Relaxed point defects in Be2SnSiP4 (I-4)

Each is one defect in a periodic cell, named by the atoms that it adds and removes. Nearby atoms may have rearranged, and its site needn't be the most stable one. Unless it was free, the lattice is the bulk crystal's, which may come from another functional.

Ni in place of one Si atom (Be12NiP24Si5Sn6, charge -2, atomic moments summing to 1.5 μB), loosely relaxed in r2SCAN:
48
Lattice="2.631 -7.893 -5.2694 2.631 7.893 -5.2694 7.893 -2.631 5.2694" pbc="T T T"
Be 5.291 -2.651 -7.933
Si 7.893 -0.01 -7.894
Be 5.259 2.621 -7.895
P 3.857 -3.786 -6.674
P 6.684 -1.472 -6.658
P 3.842 1.471 -6.635
Sn 5.292 -5.33 -5.33
Be 7.937 -2.625 -5.302
Sn 10.52 -0.005 -5.269
Be 7.877 2.598 -5.26
Be 2.64 2.664 -5.25
Sn 5.324 0.045 -5.215
Sn 5.207 5.21 -5.21
P 3.793 -6.695 -3.86
P 6.728 -3.84 -3.907
P 12.003 -3.83 -3.86
P 3.797 -1.446 -3.892
P 9.056 -1.429 -3.852
P 6.719 1.492 -3.815
P 3.809 3.768 -3.808
Be 7.896 -5.27 -2.676
Be 7.877 0.03 -2.662
Si 5.251 -2.654 -2.646
Si 10.545 -2.623 -2.62
Be 2.598 -0.049 -2.627
Si 10.503 2.618 -2.618
Ni 5.267 2.629 -2.481
P 4.009 1.074 -1.465
P 6.512 4.187 -1.451
P 9.346 -9.333 -1.406
P 6.478 -6.413 -1.404
P 4.045 -4.108 -1.385
P 9.317 -4.107 -1.409
P 1.193 -1.187 -1.394
P 6.46 -1.173 -1.417
P 9.294 1.154 -1.387
Sn 7.866 2.701 -0.05
Be 10.533 -5.275 -0.022
Sn 7.883 -2.632 -0.006
Be 0.004 -0.003 -0.006
Be 5.208 -0.023 -0.046
P 9.359 -6.458 1.403
P 6.419 -4.072 1.395
P 4.096 -1.206 1.402
P 9.364 -1.202 1.388
P 6.422 1.197 1.352
Be 5.291 -2.6 2.649
Si 7.905 0.027 2.613

Ni in place of one Si atom (Be12NiP24Si5Sn6), loosely relaxed in r2SCAN:
48
Lattice="2.631 -7.893 -5.2694 2.631 7.893 -5.2694 7.893 -2.631 5.2694" pbc="T T T"
Be 5.287 -2.642 -7.865
P 3.843 -3.78 -6.684
P 6.698 -1.462 -6.654
P 3.858 1.463 -6.648
Sn 5.265 -5.298 -5.326
Be 7.909 -2.648 -5.306
Sn 5.293 0.035 -5.194
Be 2.669 2.61 -5.219
Be 7.883 2.651 -5.229
Sn 5.268 5.225 -5.211
P 3.8 -6.696 -3.866
P 6.73 -3.847 -3.911
P 12.012 -3.837 -3.873
P 3.783 -1.457 -3.887
P 9.069 -1.449 -3.89
P 6.704 1.533 -3.774
P 3.856 3.739 -3.76
Be 7.887 -5.261 -2.662
Si 5.252 -2.655 -2.654
Si 5.271 -7.876 -2.623
Be 2.641 -5.266 -2.634
Si 10.546 -2.639 -2.612
Be 2.556 -0.078 -2.643
Be 7.898 0.004 -2.606
Si 10.525 2.615 -2.614
Ni 5.279 2.628 -2.423
P 3.975 1.104 -1.554
P 6.552 4.177 -1.548
P 9.358 -9.326 -1.404
P 6.462 -6.402 -1.372
P 4.059 -4.113 -1.385
P 9.32 -4.115 -1.417
P 1.193 -1.203 -1.36
P 6.461 -1.171 -1.432
P 9.332 1.138 -1.373
Be 5.245 0.015 -0.078
Sn 7.906 -7.885 -0.005
Be 10.52 -5.279 -0.02
Sn 7.893 -2.636 -0.026
Be 0.008 0.001 -0.003
Sn 7.887 2.671 -0.045
P 6.407 1.212 1.347
P 9.369 -6.461 1.413
P 6.448 -4.054 1.405
P 4.112 -1.156 1.387
P 9.354 -1.217 1.39
Be 5.341 -2.551 2.608
Si 7.898 0.029 2.598

Ni in place of one Si atom (Be12NiP24Si5Sn6, charge +2), relaxed in r2SCAN:
48
Lattice="2.631 -7.893 -5.2694 2.631 7.893 -5.2694 7.893 -2.631 5.2694" pbc="T T T"
Si 7.886 0.007 -7.901
Be 5.232 -2.616 -7.846
P 3.823 -3.802 -6.672
P 6.69 -1.481 -6.668
P 3.86 1.478 -6.661
Sn 5.261 -5.281 -5.292
Be 7.861 -2.648 -5.261
Sn 5.285 0.018 -5.224
Be 2.644 2.607 -5.245
Sn 5.25 5.248 -5.246
P 3.781 -6.709 -3.877
P 6.719 -3.847 -3.88
P 12.001 -3.832 -3.88
P 9.065 -1.462 -3.894
P 3.803 -1.439 -3.871
P 6.763 1.467 -3.766
P 3.785 3.806 -3.762
Be 2.608 -0.025 -2.684
Be 2.636 -5.258 -2.649
Be 7.881 -5.265 -2.646
Si 5.256 -2.645 -2.632
Si 10.536 -2.64 -2.598
Be 7.939 -0.037 -2.593
Ni 5.284 2.632 -2.648
P 4.093 1.188 -1.513
P 6.445 4.1 -1.491
P 9.296 -9.376 -1.393
P 6.451 -6.42 -1.385
P 4.04 -4.111 -1.388
P 9.317 -4.122 -1.414
P 6.477 -1.17 -1.417
P 1.217 -1.149 -1.378
P 9.336 1.165 -1.393
Sn 7.895 -7.884 0.002
Be 10.512 -5.267 -0.006
Be 5.264 -5.228 -0.013
Sn 7.9 -2.644 -0.015
Be 5.286 0.002 -0.047
Sn 7.877 2.631 -0.007
P 9.369 -6.454 1.408
P 6.428 -4.06 1.419
P 4.095 -1.18 1.39
P 9.36 -1.201 1.407
P 6.402 1.188 1.378
Si 7.909 -5.255 2.639
Be 5.264 -2.607 2.586
Si 7.871 -0.01 2.626
Be 7.884 -2.635 5.254

Ni in place of one Si atom (Be12NiP24Si5Sn6, charge -4, atomic moments summing to 1.2 μB), loosely relaxed in r2SCAN:
48
Lattice="2.631 -7.893 -5.2694 2.631 7.893 -5.2694 7.893 -2.631 5.2694" pbc="T T T"
Be 5.258 -2.617 -7.95
Si 7.891 -0.009 -7.899
Be 5.263 2.62 -7.879
P 3.85 -3.78 -6.671
P 6.681 -1.478 -6.67
P 3.847 1.485 -6.617
Sn 5.319 -5.357 -5.358
Be 2.642 -2.652 -5.283
Be 7.938 -2.633 -5.318
Sn 10.516 -0.002 -5.266
Sn 5.356 0.052 -5.184
Be 7.885 2.578 -5.25
Be 2.638 2.693 -5.243
Sn 5.18 5.214 -5.185
P 3.782 -6.687 -3.852
P 6.734 -3.841 -3.907
P 11.996 -3.811 -3.863
P 3.786 -1.452 -3.879
P 9.053 -1.455 -3.845
P 6.788 1.461 -3.779
P 3.744 3.811 -3.778
Be 7.9 -5.277 -2.684
Be 7.907 -0.002 -2.677
Si 5.248 -2.664 -2.638
Si 10.549 -2.621 -2.609
Be 2.635 -0.023 -2.61
Ni 5.253 2.622 -2.626
Si 10.504 2.631 -2.615
Be 7.88 5.27 -2.593
P 4.088 1.094 -1.484
P 6.434 4.146 -1.482
P 9.342 -9.35 -1.409
P 6.476 -6.398 -1.419
P 4.043 -4.12 -1.363
P 9.328 -4.129 -1.408
P 1.199 -1.156 -1.407
P 6.457 -1.17 -1.416
P 9.299 1.151 -1.392
Be 5.198 -0.03 -0.052
Sn 7.839 2.721 -0.075
Sn 7.888 -2.637 0.008
Be 0.006 0.005 -0.005
P 6.416 1.19 1.347
P 9.375 -6.451 1.419
P 6.397 -4.078 1.408
P 4.111 -1.206 1.412
P 9.384 -1.184 1.398
Si 7.901 0.028 2.614

Ni in place of one Si atom (Be12NiP24Si5Sn6, charge -3, atomic moments summing to 0.8 μB), loosely relaxed in r2SCAN:
48
Lattice="2.631 -7.893 -5.2694 2.631 7.893 -5.2694 7.893 -2.631 5.2694" pbc="T T T"
Be 5.262 -2.618 -7.949
Si 7.889 -0.009 -7.9
Be 5.257 2.618 -7.88
P 3.862 -3.792 -6.665
P 6.679 -1.467 -6.664
P 3.845 1.475 -6.611
Sn 5.326 -5.358 -5.36
Be 2.648 -2.651 -5.281
Be 7.942 -2.632 -5.319
Sn 10.517 -0.007 -5.269
Sn 5.359 0.058 -5.186
Be 7.884 2.575 -5.246
Be 2.633 2.695 -5.239
Sn 5.174 5.209 -5.182
P 3.793 -6.682 -3.861
P 6.724 -3.846 -3.908
P 11.992 -3.819 -3.863
P 3.807 -1.447 -3.884
P 9.064 -1.445 -3.85
P 6.781 1.454 -3.775
P 3.751 3.813 -3.776
Be 7.905 -5.273 -2.682
Be 7.905 -0.002 -2.676
Si 5.25 -2.669 -2.632
Si 10.553 -2.619 -2.618
Be 2.634 -0.026 -2.611
Ni 5.255 2.623 -2.624
Si 10.501 2.625 -2.605
Be 7.88 5.27 -2.597
P 4.081 1.102 -1.49
P 6.437 4.144 -1.485
P 9.337 -9.338 -1.412
P 6.486 -6.413 -1.412
P 4.032 -4.113 -1.361
P 9.328 -4.11 -1.401
P 1.204 -1.168 -1.404
P 6.462 -1.181 -1.409
P 9.286 1.16 -1.385
Be 5.194 -0.026 -0.054
Sn 7.836 2.73 -0.077
Sn 7.886 -2.638 0.009
Be 0.004 0.003 -0.007
P 6.427 1.198 1.341
P 9.355 -6.459 1.412
P 6.413 -4.077 1.404
P 4.096 -1.211 1.406
P 9.368 -1.192 1.394
Si 7.901 0.035 2.614

Ni in place of one Si atom (Be12NiP24Si5Sn6, charge -1, atomic moments summing to 2.1 μB), relaxed in r2SCAN:
48
Lattice="2.631 -7.893 -5.2694 2.631 7.893 -5.2694 7.893 -2.631 5.2694" pbc="T T T"
Be 5.265 -2.638 -7.91
Si 7.891 -0.011 -7.894
Be 5.262 2.624 -7.908
P 3.846 -3.795 -6.66
P 6.684 -1.482 -6.662
P 3.842 1.476 -6.651
Sn 5.289 -5.299 -5.298
Be 2.636 -2.641 -5.278
Be 7.908 -2.636 -5.281
Sn 10.522 -0.003 -5.272
Be 7.891 2.612 -5.28
Sn 5.298 0.025 -5.236
Sn 5.225 5.234 -5.24
P 3.793 -6.702 -3.867
P 6.726 -3.831 -3.878
P 11.997 -3.83 -3.865
P 3.798 -1.439 -3.875
P 9.055 -1.437 -3.863
P 6.756 1.442 -3.845
P 3.773 3.815 -3.839
Be 7.898 -5.268 -2.661
Si 5.254 -2.642 -2.628
Si 10.536 -2.629 -2.618
Be 2.641 -0.003 -2.636
Be 7.897 0.004 -2.644
Ni 5.271 2.626 -2.64
Si 10.517 2.635 -2.62
Be 7.879 5.255 -2.629
P 9.317 -9.363 -1.403
P 6.476 -6.418 -1.406
P 4.043 -4.109 -1.388
P 9.319 -4.11 -1.4
P 1.215 -1.154 -1.399
P 6.469 -1.165 -1.401
P 4.075 1.147 -1.43
P 9.305 1.165 -1.396
P 6.454 4.115 -1.423
Sn 7.893 -2.631 0.002
Be 5.238 -0.013 -0.023
Be 10.523 0.021 0
Sn 7.868 2.663 -0.022
P 9.357 -6.456 1.405
P 6.422 -4.071 1.396
P 4.094 -1.207 1.402
P 9.366 -1.193 1.397
P 6.423 1.188 1.381
Si 7.896 0.007 2.633
Be 7.892 -2.635 5.26

Ni in place of one Si atom (Be12NiP24Si5Sn6, charge +1, atomic moments summing to 0.7 μB), loosely relaxed in r2SCAN:
48
Lattice="2.631 -7.893 -5.2694 2.631 7.893 -5.2694 7.893 -2.631 5.2694" pbc="T T T"
Be 5.249 -2.629 -7.854
Si 7.892 0.007 -7.895
P 3.828 -3.791 -6.672
P 6.688 -1.475 -6.66
P 3.856 1.475 -6.654
Sn 5.256 -5.289 -5.3
Be 7.881 -2.649 -5.284
Sn 5.281 0.029 -5.208
Be 2.646 2.61 -5.235
Sn 5.253 5.235 -5.229
P 3.787 -6.706 -3.867
P 6.722 -3.843 -3.895
P 12 -3.836 -3.877
P 9.068 -1.46 -3.892
P 3.789 -1.446 -3.877
P 6.75 1.493 -3.791
P 3.808 3.782 -3.77
Be 7.881 -5.262 -2.657
Be 2.582 -0.044 -2.662
Be 2.638 -5.262 -2.64
Si 5.248 -2.65 -2.64
Si 10.539 -2.642 -2.599
Be 7.918 -0.02 -2.602
Ni 5.279 2.621 -2.573
Si 10.531 2.625 -2.623
P 4.027 1.155 -1.522
P 6.495 4.124 -1.517
P 9.324 -9.355 -1.399
P 6.46 -6.412 -1.385
P 4.048 -4.113 -1.382
P 9.312 -4.119 -1.412
P 1.204 -1.173 -1.373
P 6.464 -1.167 -1.426
P 9.33 1.151 -1.386
Be 5.26 0.005 -0.055
Sn 7.898 -7.885 -0.005
Be 10.511 -5.272 -0.009
Be 5.268 -5.238 0.008
Sn 7.895 -2.634 -0.018
Sn 7.879 2.644 -0.023
P 9.366 -6.46 1.41
P 6.44 -4.057 1.408
P 4.1 -1.175 1.389
P 9.353 -1.206 1.4
P 6.4 1.198 1.363
Be 5.297 -2.587 2.597
Si 7.88 0.011 2.614
Be 7.89 -2.635 5.262

One interstitial H atom (Be12HP24Si6Sn6, charge +1), relaxed in r2SCAN:
49
Lattice="2.631 -7.893 -5.2694 2.631 7.893 -5.2694 7.893 -2.631 5.2694" pbc="T T T"
H 5.84 1.561 -8.348
Be 5.258 -2.661 -7.901
Si 8.004 -0.132 -7.862
Be 4.997 2.939 -7.663
P 3.815 -3.803 -6.661
P 6.685 -1.512 -6.655
P 3.808 1.451 -6.641
Sn 5.301 -5.22 -5.293
Be 7.891 -2.669 -5.269
Sn 5.28 -0.008 -5.259
Sn 10.516 -0.048 -5.257
Be 7.879 2.589 -5.284
Sn 5.242 5.244 -5.231
P 3.997 -6.99 -4.064
P 11.995 -3.859 -3.862
P 9.032 -1.458 -3.865
P 3.785 -1.438 -3.881
P 6.74 1.418 -3.861
P 3.774 3.797 -3.856
P 6.74 -3.844 -3.834
Si 10.513 -2.646 -2.651
Be 7.904 -5.292 -2.628
Si 5.252 -2.625 -2.64
Be 2.631 -0.013 -2.644
Be 7.887 -0.021 -2.634
Si 5.261 2.608 -2.629
Si 10.477 2.617 -2.648
Be 7.908 5.201 -2.634
P 6.475 -6.455 -1.395
P 4.053 -4.102 -1.387
P 9.319 -4.106 -1.398
P 1.211 -1.211 -1.432
P 6.465 -1.172 -1.397
P 4.054 1.137 -1.39
P 9.304 1.141 -1.394
P 6.463 4.077 -1.389
Be 10.483 5.142 -0.082
Be 10.527 -5.256 -0.019
Sn 7.887 -2.642 0.007
Be 5.273 -0.021 -0.01
Be 10.496 -0.009 0.008
Sn 7.879 2.604 0.014
P 9.322 -6.426 1.367
P 6.399 -4.086 1.38
P 4.175 -1.271 1.393
P 9.361 -1.215 1.408
P 6.411 1.17 1.412
Si 7.887 -0.026 2.636
P 6.689 -1.502 3.874

One interstitial H atom (Be12HP24Si6Sn6, charge -1), loosely relaxed in r2SCAN:
49
Lattice="2.631 -7.893 -5.2694 2.631 7.893 -5.2694 7.893 -2.631 5.2694" pbc="T T T"
Be 5.266 0 -10.495
Be 5.202 -2.661 -7.877
Si 7.894 0.017 -7.875
P 3.731 -3.867 -6.752
P 6.665 -1.468 -6.663
P 3.845 1.488 -6.668
Sn 5.207 -5.218 -5.316
Be 7.876 -2.621 -5.272
Sn 5.251 0.009 -5.259
Be 2.656 2.645 -5.279
Sn 10.523 0.012 -5.233
P 3.805 -6.68 -3.853
P 6.701 -3.812 -3.875
P 3.777 -1.447 -3.881
P 9.038 -1.427 -3.85
P 6.72 1.452 -3.859
P 3.784 3.846 -3.863
P 11.984 -3.817 -3.837
Be 2.641 -5.25 -2.634
Be 7.869 -5.205 -2.639
Si 5.256 -2.608 -2.627
Si 10.504 -2.628 -2.603
Be 2.653 -0.007 -2.641
Be 7.876 0.01 -2.627
Si 5.238 2.636 -2.615
Si 10.524 2.643 -2.6
Be 7.9 5.27 -2.606
P 6.473 -6.401 -1.371
P 4.055 -4.082 -1.378
P 9.283 -4.087 -1.381
P 1.213 -1.137 -1.372
P 6.45 -1.128 -1.395
P 4.028 1.164 -1.389
P 9.304 1.172 -1.373
P 6.446 4.116 -1.398
P 9.276 -9.412 -1.292
Be 10.521 -5.288 -0.056
Be 5.263 -5.248 0.011
Sn 2.643 -2.603 0.035
Be 5.249 0.049 -0.002
Sn 7.873 2.667 0.018
Sn 7.886 -2.566 0.052
P 9.366 -6.437 1.423
P 6.43 -4.064 1.428
P 4.121 -1.165 1.429
P 9.464 -1.212 1.389
P 6.339 1.306 1.375
H 6.847 -1.17 1.458
Si 7.675 -0.23 2.414

One interstitial O atom (Be12OP24Si6Sn6, charge -2), loosely relaxed in r2SCAN:
49
Lattice="2.631 -7.893 -5.2694 2.631 7.893 -5.2694 7.893 -2.631 5.2694" pbc="T T T"
Be 4.811 -2.924 -8.164
Si 7.885 -0.006 -7.834
P 6.671 -1.487 -6.68
P 3.847 1.498 -6.664
P 3.823 -3.795 -6.382
Be 7.904 -2.605 -5.295
Sn 5.275 -0.008 -5.291
Be 7.886 2.629 -5.253
Sn 5.304 -5.261 -5.161
Be 2.619 -2.575 -5.169
Sn 5.23 5.254 -5.225
P 11.963 -3.658 -3.936
P 9.054 -1.396 -3.881
P 6.737 1.422 -3.854
P 3.837 3.734 -3.884
P 3.813 -6.701 -3.83
P 6.768 -3.774 -3.824
P 3.809 -1.387 -3.809
Be 7.904 0.01 -2.654
Be 2.644 -5.246 -2.632
Be 7.877 -5.232 -2.61
Si 5.279 -2.602 -2.597
Si 10.527 -2.582 -2.646
Be 2.622 -0.001 -2.606
Si 5.296 2.645 -2.615
Si 10.492 2.625 -2.606
P 6.471 -6.397 -1.363
P 4.059 -4.078 -1.376
P 9.346 -4.094 -1.392
P 1.189 -1.16 -1.369
P 6.477 -1.13 -1.361
P 4.034 1.187 -1.388
P 9.292 1.165 -1.41
P 6.49 4.131 -1.407
Be 10.509 -10.411 -0.063
Sn 7.949 -7.899 -0.037
Sn 7.905 -2.638 0.017
Be 5.193 0.004 -0.001
Be 10.511 -0.041 -0.011
Sn 7.875 2.621 0.068
P 9.35 -6.434 1.433
P 6.412 -4.06 1.409
P 9.392 -1.267 1.405
P 4.077 -1.195 1.419
P 6.248 1.242 1.374
O 8.984 1.492 1.574
Si 8.066 0.314 2.457
Be 5.292 -2.59 2.649
P 6.761 -1.358 3.757

One interstitial O atom (Be12OP24Si6Sn6), loosely relaxed in r2SCAN:
49
Lattice="2.631 -7.893 -5.2694 2.631 7.893 -5.2694 7.893 -2.631 5.2694" pbc="T T T"
Be 5.275 -2.629 -7.9
Be 5.06 2.773 -7.774
P 6.698 -1.46 -6.664
P 3.852 -3.801 -6.648
P 3.735 1.509 -6.535
Sn 5.366 -5.258 -5.33
Be 2.649 -2.624 -5.28
Be 7.902 -2.623 -5.272
Sn 5.271 0.037 -5.276
Sn 5.274 5.234 -5.276
P 4.017 -7.008 -4.166
P 6.762 -3.83 -3.858
P 12.031 -3.81 -3.859
P 3.825 -1.439 -3.888
P 9.07 -1.433 -3.867
P 6.768 1.443 -3.884
P 3.799 3.827 -3.851
O 2.891 -6.195 -3.449
Be 2.666 -0.013 -2.669
Si 10.469 2.632 -2.675
Si 5.377 -7.974 -2.628
Be 7.922 -5.277 -2.642
Si 5.277 -2.632 -2.632
Si 10.547 -2.597 -2.61
Be 7.912 0.004 -2.647
Si 5.302 2.633 -2.645
P 1.244 -1.238 -1.489
P 6.509 -6.446 -1.403
P 4.077 -4.108 -1.404
P 9.346 -4.108 -1.409
P 6.505 -1.163 -1.412
P 4.121 1.137 -1.442
P 9.298 1.176 -1.387
P 6.48 4.117 -1.391
Sn 7.939 -7.911 0.023
Be 5.282 -5.281 -0.038
Sn 7.916 -2.637 -0.005
Be 5.309 -0.016 -0.026
Sn 7.897 2.652 0.028
Be 10.452 0.026 0.063
P 9.307 -6.372 1.388
P 6.395 -4.049 1.373
P 4.173 -1.248 1.368
P 9.354 -1.202 1.431
P 6.44 1.18 1.407
Be 5.284 -2.651 2.622
Si 7.899 -0.017 2.662
P 6.708 -1.503 3.876
Be 7.919 -2.802 5.114

One interstitial O atom (Be12OP24Si6Sn6, charge -1, atomic moments summing to 0.6 μB), loosely relaxed in r2SCAN:
49
Lattice="2.631 -7.893 -5.2694 2.631 7.893 -5.2694 7.893 -2.631 5.2694" pbc="T T T"
Be 4.827 -3.048 -8.267
Si 7.9 0.006 -7.846
P 6.676 -1.47 -6.7
P 3.842 1.502 -6.691
P 3.816 -3.799 -6.493
Be 7.893 -2.616 -5.3
Sn 5.272 -0.003 -5.271
Be 7.905 2.616 -5.264
Sn 5.289 -5.269 -5.217
Be 2.633 -2.598 -5.222
P 6.773 -3.813 -3.86
P 11.98 -3.745 -3.899
P 9.062 -1.424 -3.906
P 6.765 1.407 -3.866
P 3.975 3.764 -3.874
P 3.801 -6.704 -3.838
P 3.825 -1.437 -3.834
Be 7.906 -0.034 -2.692
Be 7.891 -5.256 -2.635
Be 2.646 -5.206 -2.644
Si 5.309 -2.626 -2.625
Si 10.511 -2.611 -2.646
Be 2.672 -0.088 -2.583
Si 5.346 2.611 -2.598
P 9.286 1.171 -1.505
P 6.492 -6.399 -1.375
P 4.09 -4.088 -1.394
P 9.34 -4.119 -1.412
P 1.209 -1.184 -1.359
P 6.498 -1.145 -1.383
P 4.065 1.164 -1.39
P 6.492 4.15 -1.423
Sn 7.951 -7.912 -0.051
Be 10.512 -10.468 -0.04
Sn 7.895 -2.678 -0.015
Sn 2.676 -2.618 0.02
Be 5.249 0.007 -0.005
Sn 7.872 2.646 0.023
Be 10.152 0.292 0.366
P 9.368 -6.438 1.392
P 6.412 -4.069 1.4
P 4.118 -1.175 1.42
P 6.331 1.237 1.382
O 9.161 1.217 1.355
P 9.396 -1.425 1.451
Si 8.087 0.192 2.438
Si 7.899 -5.259 2.62
Be 5.311 -2.595 2.643
P 6.768 -1.394 3.776

One interstitial Ag atom (AgBe12P24Si6Sn6, charge +1), relaxed in r2SCAN:
49
Lattice="2.631 -7.893 -5.2694 2.631 7.893 -5.2694 7.893 -2.631 5.2694" pbc="T T T"
Be 5.265 -2.626 -7.853
Si 7.895 -0.001 -7.898
P 3.838 -3.787 -6.661
P 6.679 -1.452 -6.662
P 3.826 1.509 -6.661
Be 2.641 -7.871 -5.282
Sn 5.267 -5.265 -5.272
Be 7.865 -2.629 -5.286
Sn 5.244 0.018 -5.278
Sn 10.525 -0.028 -5.275
Ag 2.629 5.296 -5.252
P 3.796 -6.711 -3.875
P 6.739 -3.836 -3.881
P 3.798 -1.443 -3.888
P 9.017 -1.434 -3.881
P 6.74 1.431 -3.887
P 11.901 -3.743 -3.784
P 3.882 3.766 -3.809
Be 2.624 -5.277 -2.663
Si 5.273 -2.641 -2.653
Be 7.812 -0.05 -2.697
Be 2.72 0.054 -2.704
Be 7.876 -5.267 -2.632
Si 10.442 -2.573 -2.568
Si 5.324 2.595 -2.585
P 1.3 -1.137 -1.488
P 9.23 1.144 -1.471
P 6.478 -6.436 -1.393
P 4.091 -4.155 -1.448
P 9.291 -4.103 -1.383
P 6.45 -1.167 -1.4
P 4.079 1.154 -1.382
P 6.457 4.153 -1.413
Be 5.277 -5.285 -0.026
Be 10.521 -5.257 -0.022
Sn 2.801 -2.659 -0.002
Sn 7.885 -2.614 0.003
Be 5.265 -0.016 -0.005
Be 10.515 -0.001 -0.015
Sn 7.735 2.659 0.037
P 9.376 -6.48 1.366
P 6.407 -4.059 1.372
P 4.143 -1.183 1.43
P 9.366 -1.176 1.393
P 6.385 1.162 1.435
Si 7.896 -5.266 2.538
Be 5.294 -2.636 2.633
Si 7.902 0 2.65
P 6.702 -1.487 3.869

One interstitial Ag atom (AgBe12P24Si6Sn6, charge +3), loosely relaxed in r2SCAN:
49
Lattice="2.631 -7.893 -5.2694 2.631 7.893 -5.2694 7.893 -2.631 5.2694" pbc="T T T"
Si 7.872 0.034 -7.889
Be 4.938 -2.166 -7.513
P 3.876 1.431 -6.75
P 3.746 -3.819 -6.573
P 6.676 -1.431 -6.63
Be 2.636 -7.878 -5.258
Be 7.857 -2.629 -5.256
Sn 5.278 -5.256 -5.231
Sn 5.247 0.032 -5.195
Sn 10.498 0.022 -5.241
P 4.14 3.508 -4.195
P 3.773 -6.686 -3.871
P 6.736 -3.811 -3.863
P 11.91 -3.739 -3.906
P 3.768 -1.428 -3.857
P 8.99 -1.41 -3.885
P 6.79 1.436 -3.86
Be 7.862 -5.252 -2.634
Be 2.635 -5.22 -2.65
Si 5.263 -2.621 -2.649
Si 10.418 -2.608 -2.63
Be 7.863 -0.054 -2.616
Be 2.626 -0.007 -2.613
Si 5.323 2.576 -2.568
Si 10.503 2.657 -2.621
Be 7.882 5.255 -2.638
P 9.249 -9.402 -1.358
P 6.455 -6.395 -1.391
P 4.08 -4.112 -1.432
P 9.266 -4.092 -1.396
P 1.183 -1.137 -1.386
P 6.425 -1.143 -1.39
P 4.031 1.16 -1.39
P 9.266 1.183 -1.414
P 6.408 4.182 -1.431
Be 10.5 -0.152 -0.106
Sn 7.757 2.68 -0.051
Be 5.262 -5.245 0.006
Be 10.439 -5.186 0.045
Sn 7.82 -2.64 -0.004
Sn 2.707 -2.55 -0.048
Be 5.238 0.005 -0.004
P 9.342 -6.433 1.423
P 6.382 -4.062 1.418
P 9.312 -1.252 1.426
P 4.107 -1.164 1.433
P 6.36 1.203 1.415
Ag 9.755 1.424 1.506
Si 7.786 -0.048 2.677

One interstitial Ag atom (AgBe12P24Si6Sn6, charge -1), relaxed in r2SCAN:
49
Lattice="2.631 -7.893 -5.2694 2.631 7.893 -5.2694 7.893 -2.631 5.2694" pbc="T T T"
Si 7.904 -0.033 -7.897
Be 5.318 -2.631 -7.847
P 6.743 -1.508 -6.624
P 3.85 1.587 -6.618
P 3.895 -3.912 -6.526
Be 7.917 -2.645 -5.259
Sn 5.273 0.008 -5.288
Sn 5.249 5.239 -5.284
Sn 5.376 -5.355 -5.157
Be 2.675 -2.636 -5.243
P 3.817 -1.458 -3.861
P 9.045 -1.444 -3.875
P 6.741 1.459 -3.874
P 3.725 3.836 -3.872
P 3.762 -6.754 -3.846
P 6.826 -3.821 -3.832
P 12.17 -3.621 -3.795
Ag 10.642 -5.302 -3.02
Be 2.65 -0.027 -2.668
Be 7.902 -0.006 -2.692
Si 5.223 2.65 -2.676
Be 2.649 -5.255 -2.646
Be 7.91 -5.29 -2.612
Si 5.292 -2.647 -2.633
Si 10.569 -2.507 -2.588
P 4.069 1.132 -1.452
P 9.392 1.062 -1.494
P 6.361 4.21 -1.509
P 6.465 -6.427 -1.395
P 4.081 -4.127 -1.41
P 1.22 -1.162 -1.443
P 6.486 -1.146 -1.44
P 9.335 -4.025 -1.299
Sn 7.894 2.662 -0.323
Be 5.233 -0.052 -0.115
Be 0.054 0.011 -0.092
Sn 7.909 -7.905 -0.001
Be 5.26 -5.286 -0.029
Be 10.5 0.023 0.008
Sn 7.838 -2.589 0.062
P 4.118 -1.186 1.35
P 9.414 -6.452 1.379
P 6.388 -4.111 1.398
P 9.396 -1.192 1.409
P 6.327 1.05 1.387
Si 7.922 -5.286 2.6
Be 5.241 -2.635 2.572
Si 7.883 -0.096 2.668
P 6.661 -1.553 3.862

One interstitial Ag atom (AgBe12P24Si6Sn6, charge +2, atomic moments summing to 0.6 μB), relaxed in r2SCAN:
49
Lattice="2.631 -7.893 -5.2694 2.631 7.893 -5.2694 7.893 -2.631 5.2694" pbc="T T T"
Be 5.257 -2.621 -7.85
Si 7.9 -0.001 -7.892
P 3.838 -3.785 -6.667
P 6.674 -1.46 -6.674
P 3.827 1.522 -6.676
Be 2.631 -7.869 -5.263
Sn 5.266 -5.263 -5.273
Be 7.866 -2.632 -5.273
Sn 5.245 0.02 -5.269
Sn 10.524 -0.023 -5.275
Be 2.627 2.629 -5.255
P 3.805 -6.717 -3.879
P 6.739 -3.836 -3.883
P 3.799 -1.444 -3.89
P 9.017 -1.43 -3.888
P 6.742 1.436 -3.885
P 11.901 -3.73 -3.79
P 3.888 3.761 -3.815
Be 2.63 -5.277 -2.668
Si 5.276 -2.641 -2.65
Be 7.811 -0.052 -2.689
Be 2.722 0.056 -2.697
Be 7.877 -5.267 -2.634
Si 10.43 -2.568 -2.56
Si 5.325 2.591 -2.574
P 4.09 -4.16 -1.458
P 1.294 -1.134 -1.492
P 9.235 1.138 -1.486
P 6.478 -6.427 -1.399
P 9.291 -4.111 -1.391
P 6.451 -1.166 -1.404
P 4.077 1.149 -1.384
P 6.458 4.159 -1.421
Be 5.279 -5.285 -0.016
Be 10.524 -5.252 -0.013
Sn 2.808 -2.666 0.005
Sn 7.888 -2.614 0
Be 5.269 -0.02 0.001
Ag 10.515 2.656 0.013
Sn 7.728 2.672 0.056
P 9.385 -6.481 1.36
P 6.407 -4.06 1.366
P 4.141 -1.18 1.428
P 9.361 -1.176 1.394
P 6.383 1.155 1.433
Si 7.9 -5.265 2.527
Be 5.292 -2.641 2.624
Si 7.9 -0.002 2.657
P 6.694 -1.498 3.857
